Relaxed surfaces of GdIn7Se20 (P21)

Miller indices refer to the conventional cell with roughly a = 12.7 Å, b = 16.2 Å, c = 9.3 Å, beta = 124.4°. A slab's termination, or an adsorbate's site, needn't be the most stable one. Unless it was free, the lattice is the bulk crystal's, which may come from another functional.

A (100) slab (4 Gd, 28 In and 80 Se atoms, net moment 28 μB), relaxed in r2SCAN+rVV10:
112
Lattice="9.2548 0 0 0 16.2075 0 0 0 39.7848" pbc="T T F"
Se 7.624 7.658 7.399
Se 6.882 9.772 8.09
Se 7.696 13 8.169
Se 6.675 4.172 8.369
Se 5.985 6.374 8.66
Se 6.714 15.08 8.725
Gd 8.046 8.276 10.184
In 8.139 4.05 10.468
In 8.486 12.308 10.486
In 8.256 16.027 10.524
Se 0.415 2.004 11.011
Se 0.437 6.074 10.971
Se 0.621 10.198 11.119
Se 0.74 14.279 11.389
Se 6.609 8.219 12.644
Se 6.777 12.251 12.574
Se 6.73 0.015 12.726
Se 6.679 4.088 12.699
In 8.217 6.176 13.188
In 8.267 2.031 13.339
In 8.274 10.159 13.256
Se 3.429 6.214 13.442
Se 3.452 10.4 13.458
In 8.311 14.201 13.465
Se 3.488 2.162 13.669
Se 3.504 14.41 13.672
Se 1.844 7.742 14.425
Se 1.849 11.851 14.529
Se 1.847 3.676 14.562
Se 1.871 15.843 14.7
Se 0.19 6.295 15.407
Se 0.239 10.326 15.474
Se 0.203 2.231 15.571
In 4.56 6.036 15.702
In 4.609 10.147 15.688
Se 0.27 14.335 15.69
In 4.695 1.973 15.899
In 4.763 14.209 15.863
Se 6.403 0.038 16.364
Se 6.095 8.096 16.353
Se 6.174 4.111 16.491
Se 6.234 12.113 16.483
Se 3.045 6.097 17.94
Se 3.074 10.148 17.907
Se 3.243 14.194 18.043
Se 3.263 1.995 18.148
Se 8.959 8.346 18.326
In 4.616 8.101 18.565
In 4.67 4.134 18.703
In 4.675 12.077 18.669
Se 9.132 4.141 18.842
Se 9.01 12.567 18.893
Gd 5.107 16.15 18.887
Se 9.029 0.164 19.038
Se 7.61 5.783 19.716
Se 7.594 9.713 19.711
Se 7.359 1.609 20.073
Se 7.343 13.887 20.069
Se 5.924 8.268 20.747
Se 5.943 4.463 20.892
Gd 0.591 8.046 20.898
Se 5.821 12.245 20.943
In 1.023 3.973 21.116
In 1.029 12.238 21.082
In 1.082 16.205 21.219
Se 5.994 0.243 21.459
Se 2.436 10.099 21.637
Se 2.456 6.09 21.742
Se 2.653 14.201 21.845
Se 2.624 2.044 21.877
Se 8.719 4.01 23.301
Se 8.78 12.215 23.294
Se 8.551 8.142 23.42
Se 8.858 16.2 23.432
In 0.935 6.105 23.922
In 1.003 10.077 23.886
In 1.089 2.044 24.097
Se 5.428 6.231 24.094
In 1.138 14.14 24.082
Se 5.495 10.335 24.214
Se 5.459 2.222 24.311
Se 5.508 14.399 24.378
Se 3.828 7.739 25.084
Se 3.851 11.78 25.223
Se 3.85 3.748 25.256
Se 3.854 15.846 25.36
Se 2.194 6.306 26.113
Se 2.211 10.266 26.115
Se 2.246 2.297 26.327
In 6.642 6.097 26.32
Se 2.27 14.317 26.343
In 6.686 10.135 26.445
In 6.68 2.055 26.529
In 6.736 14.28 26.597
Se 8.344 0.115 27.141
Se 8.223 8.118 27.058
Se 8.275 12.192 27.085
Se 8.176 4.147 27.211
Se 4.958 6.175 28.395
Se 5.078 2.094 28.666
Se 5.284 10.108 28.774
Se 5.261 14.178 28.814
In 6.467 4.204 29.298
In 6.697 7.923 29.26
In 6.814 12.154 29.317
Gd 6.907 0.172 29.601
Se 8.239 6.976 31.06
Se 8.969 14.478 31.125
Se 8.278 12.276 31.416
Se 7.258 4.896 31.616
Se 8.071 1.668 31.695
Se 7.33 15.761 32.386
